Relaxed surfaces of ZnCo2O4 (Fd-3m)

Miller indices refer to the conventional cell with roughly a = 8.1 Å. A slab's termination, or an adsorbate's site, needn't be the most stable one. Unless it was free, the lattice is the bulk crystal's, which may come from another functional.

A (311) slab (24 Co, 48 O and 12 Zn atoms), relaxed in r2SCAN+U:
84
Lattice="5.7051 0 0 0 18.9216 0 0 0 21.3179" pbc="T T F"
Co 4.311 3.877 7.21
O 3.079 5.144 7.366
O 5.525 5.153 7.403
O 1.387 10.246 7.556
O 4.234 10.119 7.727
O 2.474 14.92 7.677
O 5.391 15.514 7.677
O 4.361 0.337 7.755
O 1.514 0.305 7.944
Zn 1.422 8.481 8.03
Zn 4.385 17.258 8.03
Co 4.282 6.406 8.081
Co 0.08 1.425 8.309
Co 2.948 1.423 8.3
Zn 1.462 4.642 8.323
Co 2.8 11.232 8.276
Co 5.675 11.233 8.272
Zn 4.097 14.328 8.48
Co 1.3 15.936 8.468
O 4.369 2.724 8.593
O 3.014 7.69 8.697
O 5.518 7.715 8.691
O 1.377 12.357 8.699
O 1.515 2.679 8.77
O 4.238 12.382 8.888
O 2.732 17.098 9.157
Co 4.255 9.071 9.294
O 0.184 17.264 9.296
Co 1.516 18.447 9.664
O 4.278 5.769 9.798
O 2.985 10.372 9.9
O 5.499 10.381 9.899
O 1.461 5.676 9.961
O 0.254 0.908 10.079
O 2.814 0.899 10.06
Zn 4.381 3.869 10.231
O 1.392 15.259 10.226
Zn 1.386 13.29 10.31
Co 0.004 6.869 10.42
O 4.279 15.171 10.404
Co 2.859 6.895 10.455
Co 1.533 2.151 10.662
Co 4.241 11.612 10.662
O 4.279 8.051 10.918
Co 2.859 16.328 10.867
Co 0.003 16.354 10.903
Zn 1.387 9.931 11.016
Zn 4.381 0.433 11.092
O 1.392 7.964 11.095
O 0.254 3.393 11.244
O 2.814 3.402 11.264
O 5.499 12.842 11.425
O 2.985 12.852 11.424
O 1.46 17.547 11.361
O 4.278 17.453 11.524
Co 1.516 4.776 11.658
O 0.183 5.958 12.027
Co 4.254 14.153 12.029
O 2.731 6.125 12.165
O 4.238 10.842 12.436
O 1.515 1.623 12.553
O 1.377 10.869 12.624
O 3.014 15.534 12.625
O 5.517 15.51 12.631
O 4.369 1.578 12.73
Zn 4.099 8.895 12.841
Co 1.301 7.287 12.854
Co 0.08 2.877 13.015
Co 2.948 2.879 13.024
Co 2.8 11.993 13.048
Zn 1.463 18.581 12.999
Co 5.675 11.992 13.052
Co 4.282 16.818 13.241
Zn 4.385 5.964 13.293
Zn 1.422 14.745 13.294
O 1.514 3.997 13.379
O 4.361 3.965 13.57
O 5.393 7.71 13.645
O 2.474 8.306 13.64
O 4.234 13.105 13.597
O 1.387 12.979 13.768
O 5.525 18.071 13.919
O 3.079 18.081 13.956
Co 4.311 0.426 14.115

A (311) slab (24 Co, 48 O and 12 Zn atoms, net moment 6 μB), relaxed in r2SCAN+U:
84
Lattice="5.7051 0 0 0 18.9216 0 0 0 21.3179" pbc="T T F"
Co 4.275 4.07 7.126
O 2.969 5.39 7.36
O 5.578 5.391 7.362
O 1.424 10.185 7.52
O 4.274 0.531 7.62
O 0.093 15.012 7.591
O 2.801 15.074 7.571
O 4.277 10.043 7.779
O 1.421 0.436 7.859
Zn 1.419 8.441 8.1
Co 4.273 6.465 8.156
Co 0.015 11.183 8.25
Co 2.833 11.183 8.25
Zn 4.272 17.623 8.153
Co 2.847 1.563 8.27
Co 5.701 1.564 8.269
Co 1.431 15.793 8.279
Zn 1.421 4.84 8.354
Zn 4.269 14.261 8.479
O 4.273 2.797 8.555
O 1.425 12.336 8.614
O 1.422 2.786 8.786
O 3.006 7.718 8.852
O 5.54 7.716 8.852
O 4.276 12.33 8.859
O 0.178 17.152 9.038
O 2.666 17.16 9.046
Co 4.274 9.066 9.402
Co 1.42 18.468 9.54
O 4.274 5.773 9.947
O 0.148 0.905 10.038
O 2.694 0.904 10.039
O 3.008 10.364 9.977
O 5.545 10.363 9.975
O 1.422 5.696 10.114
O 1.431 15.223 10.138
Zn 4.276 3.859 10.223
Zn 1.425 13.267 10.249
O 4.278 15.164 10.287
Co 2.845 6.895 10.579
Co 5.702 6.893 10.578
Co 1.422 2.155 10.652
Co 4.277 11.612 10.663
Co 2.854 16.34 10.746
Co 5.703 16.337 10.744
O 4.273 8.062 11.042
Zn 4.274 0.437 11.066
Zn 1.423 9.958 11.072
O 1.417 7.998 11.197
O 1.424 17.536 11.21
O 0.146 3.41 11.269
O 2.701 3.408 11.268
O 4.28 17.471 11.315
O 3.009 12.863 11.352
O 5.545 12.863 11.35
Co 1.424 4.758 11.777
Co 4.278 14.159 11.926
O 0.175 6.061 12.278
O 2.675 6.066 12.282
O 1.422 1.514 12.525
O 4.277 10.891 12.466
O 3.009 15.513 12.488
O 5.541 15.517 12.481
O 4.275 1.501 12.742
O 1.424 10.885 12.71
Zn 4.284 8.958 12.85
Co 2.849 2.735 13.036
Co 5.702 2.735 13.037
Co 1.42 7.425 13.049
Zn 1.415 18.373 12.969
Co 0.015 12.037 13.075
Co 2.834 12.037 13.075
Zn 4.279 5.589 13.176
Zn 1.42 14.773 13.219
Co 4.267 16.741 13.231
O 1.423 3.859 13.454
O 4.277 13.178 13.548
O 4.276 3.76 13.7
O 2.759 8.202 13.741
O 0.056 8.155 13.755
O 1.424 13.033 13.807
O 2.956 17.835 14.009
O 5.569 17.846 13.997
Co 4.257 0.249 14.179

A (311) slab (24 Co, 48 O and 12 Zn atoms, net moment 6 μB), relaxed in r2SCAN+U:
84
Lattice="5.7051 0 0 0 18.9216 0 0 0 21.3179" pbc="T T F"
Co 4.275 4.065 7.136
O 2.97 5.386 7.363
O 5.577 5.39 7.365
O 1.422 10.185 7.518
O 4.277 0.53 7.618
O 0.109 15.006 7.586
O 2.829 15.117 7.55
O 4.276 10.04 7.785
O 1.425 0.436 7.861
Zn 1.417 8.442 8.106
Zn 4.27 17.615 8.131
Co 4.272 6.464 8.159
Co 2.852 1.559 8.277
Co 5.704 1.56 8.276
Co 0.016 11.18 8.252
Co 2.829 11.179 8.253
Co 1.439 15.802 8.263
Zn 1.422 4.84 8.358
Zn 4.264 14.258 8.469
O 4.279 2.793 8.565
O 1.424 12.336 8.6
O 1.424 2.781 8.79
O 3.004 7.718 8.857
O 5.538 7.716 8.858
O 4.275 12.329 8.858
O 0.172 17.152 9.033
O 2.669 17.166 9.044
Co 4.272 9.066 9.409
Co 1.42 18.465 9.541
O 0.145 0.896 10.049
O 2.699 0.893 10.048
O 4.27 5.774 9.951
O 3.001 10.362 9.985
O 5.544 10.362 9.984
O 1.422 5.698 10.116
O 1.431 15.222 10.126
Zn 4.279 3.861 10.231
Zn 1.42 13.262 10.241
O 4.278 15.16 10.274
Co 2.842 6.898 10.585
Co 5.699 6.893 10.581
Co 1.424 2.151 10.66
Co 4.273 11.61 10.665
Co 0.002 16.326 10.737
Co 2.849 16.33 10.74
O 4.27 8.062 11.049
Zn 4.275 0.442 11.091
Zn 1.421 9.961 11.086
O 1.41 8 11.202
O 1.423 17.526 11.204
O 0.152 3.41 11.272
O 2.703 3.408 11.267
O 3.003 12.858 11.345
O 5.545 12.857 11.344
O 4.28 17.449 11.368
Co 1.428 4.759 11.779
Co 4.276 14.157 11.915
O 0.177 6.054 12.275
O 2.677 6.074 12.292
O 1.428 1.522 12.534
O 4.272 10.893 12.473
O 3.012 15.507 12.464
O 5.542 15.506 12.464
O 1.418 10.886 12.723
O 4.281 1.509 12.754
Zn 4.272 8.962 12.861
Co 0.007 2.746 13.046
Co 2.858 2.744 13.042
Zn 1.423 18.389 12.962
Co 1.401 7.419 13.055
Co 0.012 12.045 13.075
Co 2.829 12.044 13.075
Zn 4.285 5.608 13.196
Zn 1.425 14.791 13.217
Co 4.277 16.76 13.161
O 1.43 3.871 13.46
O 4.272 13.184 13.541
O 4.282 3.768 13.705
O 2.719 8.227 13.741
O 0.003 8.093 13.773
O 1.421 13.045 13.799
O 2.972 17.834 13.955
O 5.581 17.835 13.956
Co 4.277 0.236 14.188

A (311) slab (24 Co, 48 O and 12 Zn atoms, net moment 38 μB), relaxed in r2SCAN+U:
84
Lattice="5.7051 0 0 0 18.9216 0 0 0 21.3179" pbc="T T F"
Co 4.302 4.163 7.066
O 2.957 5.392 7.238
O 5.651 5.381 7.259
O 1.362 10.266 7.344
O 4.158 0.332 7.511
O 0.012 15.136 7.551
O 2.781 15.135 7.589
O 1.337 0.252 7.815
O 4.33 10.141 7.75
Co 4.296 6.475 8.023
Zn 1.43 8.58 8.11
Zn 4.213 17.435 8.121
Co 2.857 1.441 8.192
Co 5.684 1.407 8.189
Co 2.85 11.224 8.205
Co 0.051 11.292 8.175
Zn 1.457 4.758 8.295
Co 1.382 15.819 8.297
O 4.382 2.801 8.373
Zn 4.265 14.314 8.543
O 1.471 12.423 8.603
O 1.515 2.775 8.679
O 3.015 7.811 8.791
O 5.574 7.795 8.804
O 4.385 12.419 8.932
O 0.107 17.117 9.133
O 2.614 17.113 9.131
Co 4.307 9.114 9.399
Co 1.367 18.429 9.602
O 4.298 5.786 9.881
O 1.45 5.706 10.013
O 3.038 10.39 10.016
O 5.568 10.377 10.044
O 2.686 0.82 10.057
O 0.123 0.891 10.085
Zn 4.308 3.862 10.092
Zn 1.405 13.264 10.319
O 1.366 15.207 10.27
O 4.226 15.157 10.368
Co 0.028 6.908 10.495
Co 2.87 6.912 10.489
Co 1.447 2.162 10.595
Co 4.309 11.611 10.717
Co 2.787 16.313 10.842
Co 5.651 16.318 10.848
O 4.3 8.064 10.996
Zn 4.259 0.44 11.116
O 0.181 3.441 11.128
O 2.735 3.421 11.127
O 1.45 7.999 11.095
Zn 1.442 9.932 11.082
O 1.371 17.537 11.292
O 2.997 12.835 11.378
O 5.543 12.89 11.433
O 4.217 17.459 11.427
Co 1.46 4.754 11.665
Co 4.222 14.148 12
O 0.207 6.06 12.191
O 2.707 6.06 12.183
O 1.462 1.576 12.499
O 4.353 10.781 12.542
O 2.93 15.466 12.555
O 5.495 15.489 12.578
O 4.31 1.525 12.812
Zn 4.315 8.865 12.843
O 1.519 10.768 12.784
Co 0.02 2.795 13.045
Zn 1.382 18.509 12.986
Co 2.908 2.796 13.058
Zn 4.306 5.653 13.129
Co 1.464 7.355 13.051
Co 0.007 11.989 13.193
Co 2.807 11.993 13.208
Zn 1.365 14.701 13.273
Co 4.218 16.819 13.301
O 1.468 3.932 13.403
O 4.161 13.194 13.649
O 4.31 3.837 13.756
O 0.096 8.049 13.787
O 2.845 8.023 13.791
O 1.283 13.018 14.037
O 5.568 17.966 14.036
O 2.881 17.913 14.065
Co 4.211 0.247 14.214

A (311) slab (24 Co, 48 O and 12 Zn atoms, net moment 26 μB), relaxed in r2SCAN+U:
84
Lattice="5.7051 0 0 0 18.9216 0 0 0 21.3179" pbc="T T F"
Co 4.239 4.134 7.127
O 5.546 5.409 7.324
O 2.961 5.453 7.297
O 1.425 10.224 7.434
O 0.032 15.135 7.498
O 2.759 15.081 7.506
O 4.305 0.528 7.552
O 4.276 10.075 7.8
O 1.458 0.424 7.869
Co 4.259 6.54 8.086
Co 0.024 1.581 8.227
Co 2.897 1.581 8.212
Zn 1.412 8.528 8.171
Co 0.022 11.256 8.166
Co 2.83 11.257 8.169
Co 1.413 15.827 8.212
Zn 4.286 17.649 8.184
Zn 1.414 4.885 8.337
Zn 4.265 14.326 8.444
O 4.317 2.825 8.483
O 1.424 12.432 8.478
O 1.458 2.791 8.742
O 2.996 7.736 8.845
O 5.54 7.726 8.843
O 4.277 12.38 8.799
O 0.192 17.165 9.049
O 2.676 17.154 9.041
Co 4.272 9.09 9.426
Co 1.439 18.48 9.575
O 4.27 5.784 10.005
O 3.001 10.351 10.024
O 5.549 10.351 10.019
O 0.165 0.873 10.122
O 2.707 0.883 10.116
O 1.419 5.706 10.101
Zn 4.286 3.885 10.223
Zn 1.429 13.272 10.206
O 1.425 15.215 10.174
O 4.278 15.158 10.266
Co 2.843 6.904 10.576
Co 5.699 6.901 10.576
Co 1.439 2.158 10.667
Co 4.275 11.611 10.651
Co 0.001 16.327 10.75
Co 2.852 16.324 10.746
O 4.272 8.071 11.049
Zn 4.284 0.416 11.119
O 1.419 8.017 11.138
Zn 1.42 9.958 11.1
O 0.16 3.43 11.224
O 2.698 3.443 11.22
O 1.429 17.524 11.229
O 3.008 12.868 11.278
O 5.551 12.871 11.278
O 4.278 17.438 11.336
Co 1.427 4.755 11.76
Co 4.276 14.131 11.881
O 0.183 6.079 12.286
O 2.661 6.086 12.288
O 4.257 10.866 12.487
O 2.999 15.475 12.469
O 5.546 15.487 12.471
O 1.448 1.491 12.618
O 1.409 10.822 12.812
O 4.3 1.436 12.882
Zn 4.263 8.92 12.857
Zn 1.406 18.32 13.003
Co 0.011 2.692 13.114
Co 2.881 2.693 13.11
Zn 4.275 5.555 13.103
Co 1.418 7.428 13.109
Co 0.007 11.99 13.138
Co 2.815 11.987 13.146
Zn 1.417 14.7 13.161
Co 4.257 16.667 13.248
O 1.441 3.878 13.435
O 4.261 13.159 13.529
O 4.283 3.762 13.743
O 0.06 8.165 13.801
O 2.772 8.168 13.812
O 1.416 13.002 13.894
O 5.543 17.786 14.026
O 2.925 17.71 14.066
Co 4.205 0.099 14.225

A (311) slab (24 Co, 48 O and 12 Zn atoms, net moment 32 μB), relaxed in r2SCAN+U:
84
Lattice="5.7051 0 0 0 18.9216 0 0 0 21.3179" pbc="T T F"
Co 4.285 4.158 5.751
O 2.963 5.448 6.036
O 5.597 5.457 6.031
O 1.415 10.228 6.179
O 4.28 0.53 6.317
O 0.044 15.116 6.254
O 2.764 15.079 6.264
O 4.268 10.083 6.538
O 1.435 0.419 6.642
Co 4.276 6.525 6.819
Zn 1.42 8.526 6.905
Co 0.011 11.259 6.915
Co 2.819 11.259 6.91
Co 0.002 1.593 6.977
Co 2.874 1.59 6.967
Co 1.414 15.819 6.972
Zn 4.279 17.655 6.959
Zn 1.427 4.894 7.068
O 4.286 2.854 7.171
O 1.416 12.433 7.23
Zn 4.27 14.325 7.206
O 1.437 2.797 7.472
O 3.008 7.74 7.574
O 5.535 7.742 7.574
O 4.268 12.38 7.55
O 2.67 17.149 7.806
O 0.185 17.154 7.807
Co 4.27 9.093 8.161
Co 1.428 18.473 8.332
O 4.272 5.769 8.721
O 1.421 5.701 8.832
O 5.542 10.348 8.764
O 2.998 10.353 8.763
O 0.148 0.87 8.866
O 2.696 0.873 8.871
Zn 4.269 3.869 8.935
O 1.427 15.213 8.939
Zn 1.428 13.266 8.962
O 4.279 15.158 9.027
Co 2.845 6.899 9.3
Co 5.7 6.899 9.3
Co 1.427 2.151 9.41
Co 4.272 11.609 9.397
Co 0.002 16.322 9.511
Co 2.851 16.321 9.51
O 4.272 8.063 9.779
Zn 1.418 9.958 9.835
Zn 4.275 0.426 9.884
O 0.146 3.432 9.949
O 1.42 8.011 9.864
O 2.694 3.427 9.955
O 3.011 12.869 10.028
O 5.55 12.864 10.03
O 1.427 17.518 9.984
O 4.28 17.447 10.095
Co 1.424 4.751 10.487
Co 4.279 14.125 10.64
O 0.181 6.077 11.01
O 2.663 6.077 11.011
O 4.261 10.86 11.231
O 3.013 15.469 11.235
O 5.541 15.476 11.231
O 1.444 1.499 11.351
O 1.411 10.82 11.55
Zn 4.269 8.912 11.587
O 4.292 1.437 11.651
Zn 1.414 18.323 11.749
Co 0.01 2.697 11.839
Zn 4.275 5.552 11.835
Co 1.421 7.423 11.835
Co 2.879 2.704 11.856
Co 0.012 11.985 11.889
Co 2.818 11.979 11.889
Zn 1.422 14.703 11.922
Co 4.265 16.686 11.993
O 1.438 3.88 12.173
O 4.267 13.148 12.284
O 4.289 3.764 12.494
O 0.066 8.16 12.535
O 2.776 8.157 12.541
O 1.425 12.999 12.644
O 2.941 17.746 12.789
O 5.577 17.767 12.773
Co 4.249 0.129 13.065

A (311) slab with H added as an adsorbate (24 Co, 1 H, 48 O and 12 Zn atoms, net moment 29 μB), relaxed in r2SCAN+U with the first 27 atoms held:
85
Lattice="5.7051 0 0 0 18.9216 0 0 0 21.3179" pbc="T T F"
Co 4.285 4.158 5.751
O 2.963 5.448 6.036
O 5.597 5.457 6.031
O 1.415 10.228 6.179
O 4.28 0.53 6.317
O 0.044 15.116 6.254
O 2.764 15.079 6.264
O 4.268 10.083 6.538
O 1.435 0.419 6.642
Co 4.276 6.525 6.819
Zn 1.42 8.526 6.905
Co 0.011 11.259 6.915
Co 2.819 11.259 6.91
Co 0.002 1.593 6.977
Co 2.874 1.59 6.967
Co 1.414 15.819 6.972
Zn 4.279 17.655 6.959
Zn 1.427 4.894 7.068
O 4.286 2.854 7.171
O 1.416 12.433 7.23
Zn 4.27 14.325 7.206
O 1.437 2.797 7.472
O 3.008 7.74 7.574
O 5.535 7.742 7.574
O 4.268 12.38 7.55
O 2.67 17.149 7.806
O 0.185 17.154 7.807
Co 4.265 9.083 8.166
Co 1.43 18.474 8.333
O 4.256 5.771 8.691
O 1.443 5.7 8.812
O 2.975 10.329 8.78
O 5.537 10.341 8.778
O 0.159 0.871 8.879
O 2.709 0.86 8.867
O 1.419 15.213 8.946
Zn 4.314 3.877 8.955
Zn 1.408 13.27 8.963
O 4.271 15.158 9.03
Co 2.849 6.893 9.318
Co 5.685 6.862 9.275
Co 1.455 2.145 9.414
Co 4.253 11.596 9.41
Co 2.845 16.329 9.512
Co 5.7 16.329 9.512
O 4.267 8.055 9.781
Zn 4.284 0.457 9.905
O 0.199 3.428 9.934
O 2.744 3.406 9.94
Zn 1.397 9.924 9.857
O 1.375 7.951 9.986
O 2.989 12.859 10.036
O 5.529 12.857 10.036
O 1.422 17.523 9.987
O 4.275 17.461 10.087
Co 1.478 4.736 10.459
Co 4.259 14.13 10.642
O 0.16 5.934 10.882
O 2.696 6.115 11.046
O 3.006 15.48 11.239
O 5.521 15.48 11.232
O 4.219 10.839 11.271
O 1.463 1.55 11.379
Zn 4.129 8.851 11.635
O 1.362 10.787 11.596
O 4.314 1.513 11.661
Co 1.219 7.212 11.695
Zn 1.416 18.391 11.736
Co 0.019 2.789 11.85
Co 2.914 2.793 11.865
Co 2.78 11.979 11.894
Co 5.669 11.98 11.893
Zn 1.41 14.721 11.909
Co 4.26 16.714 11.985
Zn 4.348 5.876 12.108
O 1.463 3.945 12.175
O 4.229 13.149 12.282
O 4.309 3.9 12.465
O 5.33 7.655 12.53
O 2.394 8.439 12.507
H 1.883 9.255 12.631
O 1.385 13.005 12.622
O 2.946 17.787 12.769
O 5.575 17.799 12.75
Co 4.255 0.175 13.038

A (311) slab with H added as an adsorbate (24 Co, 1 H, 48 O and 12 Zn atoms, net moment 33 μB), relaxed in r2SCAN+U with the first 27 atoms held:
85
Lattice="5.7051 0 0 0 18.9216 0 0 0 21.3179" pbc="T T F"
Co 4.285 4.158 5.751
O 2.963 5.448 6.036
O 5.597 5.457 6.031
O 1.415 10.228 6.179
O 4.28 0.53 6.317
O 0.044 15.116 6.254
O 2.764 15.079 6.264
O 4.268 10.083 6.538
O 1.435 0.419 6.642
Co 4.276 6.525 6.819
Zn 1.42 8.526 6.905
Co 0.011 11.259 6.915
Co 2.819 11.259 6.91
Co 0.002 1.593 6.977
Co 2.874 1.59 6.967
Co 1.414 15.819 6.972
Zn 4.279 17.655 6.959
Zn 1.427 4.894 7.068
O 4.286 2.854 7.171
O 1.416 12.433 7.23
Zn 4.27 14.325 7.206
O 1.437 2.797 7.472
O 3.008 7.74 7.574
O 5.535 7.742 7.574
O 4.268 12.38 7.55
O 2.67 17.149 7.806
O 0.185 17.154 7.807
Co 4.268 9.091 8.158
Co 1.426 18.472 8.333
O 4.264 5.761 8.724
O 1.413 5.697 8.835
O 2.995 10.349 8.76
O 5.533 10.354 8.778
O 0.142 0.866 8.869
O 2.694 0.878 8.868
Zn 4.267 3.847 8.94
O 1.421 15.208 8.933
Zn 1.4 13.268 8.979
O 4.277 15.153 9.019
Co 2.838 6.889 9.298
Co 5.691 6.887 9.296
Co 1.419 2.146 9.418
Co 4.257 11.611 9.421
Co 2.849 16.32 9.504
Co 5.704 16.317 9.509
O 4.264 8.053 9.769
Zn 1.418 9.932 9.764
Zn 4.267 0.424 9.894
O 1.41 7.998 9.861
O 0.14 3.429 9.967
O 2.686 3.434 9.963
O 2.981 12.855 10.047
O 1.424 17.513 9.982
O 5.538 12.852 10.071
O 4.278 17.443 10.091
Co 1.414 4.742 10.498
Co 4.255 14.127 10.646
O 0.158 6.075 11.017
O 2.657 6.091 11.026
O 3.001 15.478 11.217
O 5.534 15.465 11.228
O 1.425 1.465 11.34
O 4.202 10.84 11.251
Zn 4.234 8.899 11.546
O 1.478 10.645 11.634
O 4.271 1.403 11.669
Zn 1.406 18.325 11.749
Zn 4.258 5.454 11.799
Co 1.383 7.404 11.819
Co 2.852 2.672 11.875
Co 5.696 2.672 11.871
Zn 1.422 14.701 11.926
Co 2.856 11.998 11.959
Co 5.684 11.987 11.97
Co 4.259 16.677 11.989
O 1.423 3.879 12.172
H 1.56 9.868 12.227
O 4.183 13.241 12.289
O 4.265 3.735 12.541
O 0.051 8.213 12.502
O 2.678 8.277 12.503
O 1.489 13.012 12.671
O 2.93 17.721 12.793
O 5.574 17.745 12.78
Co 4.24 0.1 13.081

A (311) slab with H added as an adsorbate (24 Co, 1 H, 48 O and 12 Zn atoms, net moment 33 μB), relaxed in r2SCAN+U with the first 27 atoms held:
85
Lattice="5.7051 0 0 0 18.9216 0 0 0 21.3179" pbc="T T F"
Co 4.285 4.158 5.751
O 2.963 5.448 6.036
O 5.597 5.457 6.031
O 1.415 10.228 6.179
O 4.28 0.53 6.317
O 0.044 15.116 6.254
O 2.764 15.079 6.264
O 4.268 10.083 6.538
O 1.435 0.419 6.642
Co 4.276 6.525 6.819
Zn 1.42 8.526 6.905
Co 0.011 11.259 6.915
Co 2.819 11.259 6.91
Co 0.002 1.593 6.977
Co 2.874 1.59 6.967
Co 1.414 15.819 6.972
Zn 4.279 17.655 6.959
Zn 1.427 4.894 7.068
O 4.286 2.854 7.171
O 1.416 12.433 7.23
Zn 4.27 14.325 7.206
O 1.437 2.797 7.472
O 3.008 7.74 7.574
O 5.535 7.742 7.574
O 4.268 12.38 7.55
O 2.67 17.149 7.806
O 0.185 17.154 7.807
Co 4.269 9.092 8.158
Co 1.427 18.469 8.331
O 4.272 5.772 8.718
O 1.42 5.703 8.828
O 2.994 10.343 8.758
O 5.541 10.345 8.758
O 0.15 0.872 8.867
O 2.695 0.877 8.867
Zn 4.274 3.875 8.923
O 1.411 15.21 8.927
Zn 1.419 13.265 8.965
O 4.269 15.147 9.037
Co 2.845 6.9 9.298
Co 5.7 6.9 9.297
Co 1.427 2.162 9.394
Co 4.265 11.597 9.398
Co 2.84 16.304 9.522
Co 5.691 16.311 9.534
O 4.272 8.06 9.779
Zn 1.414 9.955 9.825
Zn 4.277 0.384 9.851
O 0.145 3.439 9.944
O 2.694 3.442 9.938
O 1.419 8.007 9.866
O 2.994 12.84 10.036
O 5.547 12.845 10.04
O 1.417 17.52 9.995
O 4.265 17.433 10.158
Co 1.424 4.758 10.479
Co 4.261 14.104 10.648
O 0.18 6.074 11.004
O 2.662 6.079 11.007
O 4.243 10.831 11.227
O 2.946 15.398 11.197
O 5.545 15.436 11.235
O 1.45 1.532 11.322
O 4.297 1.451 11.623
Zn 4.263 8.895 11.592
O 1.393 10.774 11.557
Zn 1.549 18.439 11.66
Co 0.007 2.721 11.827
Co 2.886 2.727 11.831
Zn 4.274 5.582 11.849
Co 1.412 7.413 11.837
Zn 1.389 14.571 11.825
Co 2.801 11.935 11.903
Co 5.697 11.941 11.896
Co 4.197 16.609 12.099
O 1.439 3.893 12.17
O 4.247 13.111 12.296
O 4.287 3.78 12.491
O 0.044 8.119 12.552
O 2.766 8.14 12.552
O 1.404 12.928 12.679
O 2.868 17.875 12.947
O 0.047 17.965 12.964
Co 4.198 0.205 13.063
H 0.567 17.667 13.721

A (311) slab with H added as an adsorbate (24 Co, 1 H, 48 O and 12 Zn atoms, net moment 35 μB), relaxed in r2SCAN+U with the first 27 atoms held:
85
Lattice="5.7051 0 0 0 18.9216 0 0 0 21.3179" pbc="T T F"
Co 4.285 4.158 5.751
O 2.963 5.448 6.036
O 5.597 5.457 6.031
O 1.415 10.228 6.179
O 4.28 0.53 6.317
O 0.044 15.116 6.254
O 2.764 15.079 6.264
O 4.268 10.083 6.538
O 1.435 0.419 6.642
Co 4.276 6.525 6.819
Zn 1.42 8.526 6.905
Co 0.011 11.259 6.915
Co 2.819 11.259 6.91
Co 0.002 1.593 6.977
Co 2.874 1.59 6.967
Co 1.414 15.819 6.972
Zn 4.279 17.655 6.959
Zn 1.427 4.894 7.068
O 4.286 2.854 7.171
O 1.416 12.433 7.23
Zn 4.27 14.325 7.206
O 1.437 2.797 7.472
O 3.008 7.74 7.574
O 5.535 7.742 7.574
O 4.268 12.38 7.55
O 2.67 17.149 7.806
O 0.185 17.154 7.807
Co 4.262 9.082 8.161
Co 1.432 18.47 8.33
O 4.332 5.706 8.636
O 2.979 10.336 8.777
O 5.524 10.356 8.769
O 2.718 0.846 8.865
O 0.166 0.866 8.875
O 1.457 5.7 8.851
O 1.422 15.211 8.943
Zn 4.321 3.842 8.964
Zn 1.411 13.271 8.962
O 4.273 15.154 9.029
Co 5.685 6.851 9.297
Co 1.464 2.129 9.424
Co 2.845 6.878 9.368
Co 4.252 11.601 9.405
Co 2.848 16.326 9.511
Co 5.703 16.325 9.511
O 4.248 8.037 9.804
Zn 1.386 9.959 9.834
Zn 4.293 0.445 9.898
O 0.205 3.398 9.95
O 2.748 3.39 9.971
O 1.271 8.041 10.023
O 2.988 12.858 10.044
O 5.534 12.854 10.039
O 1.424 17.516 9.988
O 4.278 17.452 10.091
Co 1.464 4.719 10.508
Co 4.264 14.128 10.643
O 0.12 5.898 10.9
O 2.649 6.087 11.164
O 3.011 15.475 11.239
O 5.526 15.474 11.231
O 4.234 10.827 11.286
O 1.471 1.516 11.381
O 1.374 10.778 11.606
O 4.319 1.474 11.657
Zn 4.158 8.85 11.652
Zn 1.42 18.372 11.741
Co 0.027 2.743 11.86
Co 2.914 2.748 11.883
Co 1.159 7.35 11.872
Co 2.789 11.977 11.898
Co 5.676 11.976 11.897
Zn 1.414 14.724 11.91
Co 4.265 16.704 11.989
Zn 4.317 5.74 12.11
O 1.461 3.895 12.214
O 4.238 13.148 12.28
O 4.316 3.815 12.528
O 5.225 7.551 12.633
O 2.469 8.553 12.611
H 1.991 9.407 12.584
O 1.393 13.005 12.619
O 2.949 17.768 12.779
O 5.581 17.778 12.762
Co 4.261 0.154 13.052

A (311) slab with H added as an adsorbate (24 Co, 1 H, 48 O and 12 Zn atoms, net moment 29 μB), relaxed in r2SCAN+U with the first 27 atoms held:
85
Lattice="5.7051 0 0 0 18.9216 0 0 0 21.3179" pbc="T T F"
Co 4.285 4.158 5.751
O 2.963 5.448 6.036
O 5.597 5.457 6.031
O 1.415 10.228 6.179
O 4.28 0.53 6.317
O 0.044 15.116 6.254
O 2.764 15.079 6.264
O 4.268 10.083 6.538
O 1.435 0.419 6.642
Co 4.276 6.525 6.819
Zn 1.42 8.526 6.905
Co 0.011 11.259 6.915
Co 2.819 11.259 6.91
Co 0.002 1.593 6.977
Co 2.874 1.59 6.967
Co 1.414 15.819 6.972
Zn 4.279 17.655 6.959
Zn 1.427 4.894 7.068
O 4.286 2.854 7.171
O 1.416 12.433 7.23
Zn 4.27 14.325 7.206
O 1.437 2.797 7.472
O 3.008 7.74 7.574
O 5.535 7.742 7.574
O 4.268 12.38 7.55
O 2.67 17.149 7.806
O 0.185 17.154 7.807
Co 4.267 9.09 8.164
Co 1.429 18.47 8.331
O 4.265 5.767 8.708
O 1.454 5.746 8.78
O 2.986 10.347 8.773
O 5.533 10.357 8.77
O 0.15 0.851 8.872
O 2.703 0.864 8.868
O 1.419 15.211 8.945
Zn 4.285 3.871 8.956
Zn 1.412 13.269 8.964
O 4.272 15.155 9.031
Co 2.854 6.913 9.321
Co 5.701 6.886 9.269
Co 1.423 2.119 9.43
Co 4.257 11.601 9.406
Co 2.846 16.326 9.512
Co 5.7 16.327 9.513
O 4.279 8.071 9.788
Zn 1.401 9.937 9.828
Zn 4.276 0.457 9.909
O 1.395 8.003 9.871
O 0.118 3.355 9.968
O 2.707 3.396 9.968
O 2.99 12.855 10.044
O 5.536 12.855 10.044
O 1.423 17.518 9.986
O 4.274 17.459 10.088
Co 1.473 4.722 10.473
Co 4.263 14.125 10.646
O 0.186 5.96 10.899
O 2.734 6.175 11.108
O 3.008 15.475 11.24
O 5.523 15.478 11.236
O 1.447 1.531 11.344
O 4.23 10.806 11.295
Zn 4.161 8.811 11.644
O 1.373 10.749 11.605
O 4.293 1.514 11.661
Zn 1.412 18.392 11.731
Co 1.246 7.245 11.792
Co 0.006 2.779 11.894
Co 2.895 2.786 11.906
Co 2.787 11.954 11.891
Co 5.674 11.953 11.893
Zn 1.411 14.708 11.898
Co 4.26 16.714 11.986
Zn 4.357 5.813 12.144
O 4.237 13.132 12.272
O 1.451 3.837 12.356
O 4.299 3.874 12.543
O 5.325 7.577 12.613
O 2.423 8.462 12.599
H 1.936 9.307 12.612
O 1.391 12.988 12.604
O 2.943 17.787 12.765
O 5.572 17.803 12.751
Co 4.25 0.175 13.047
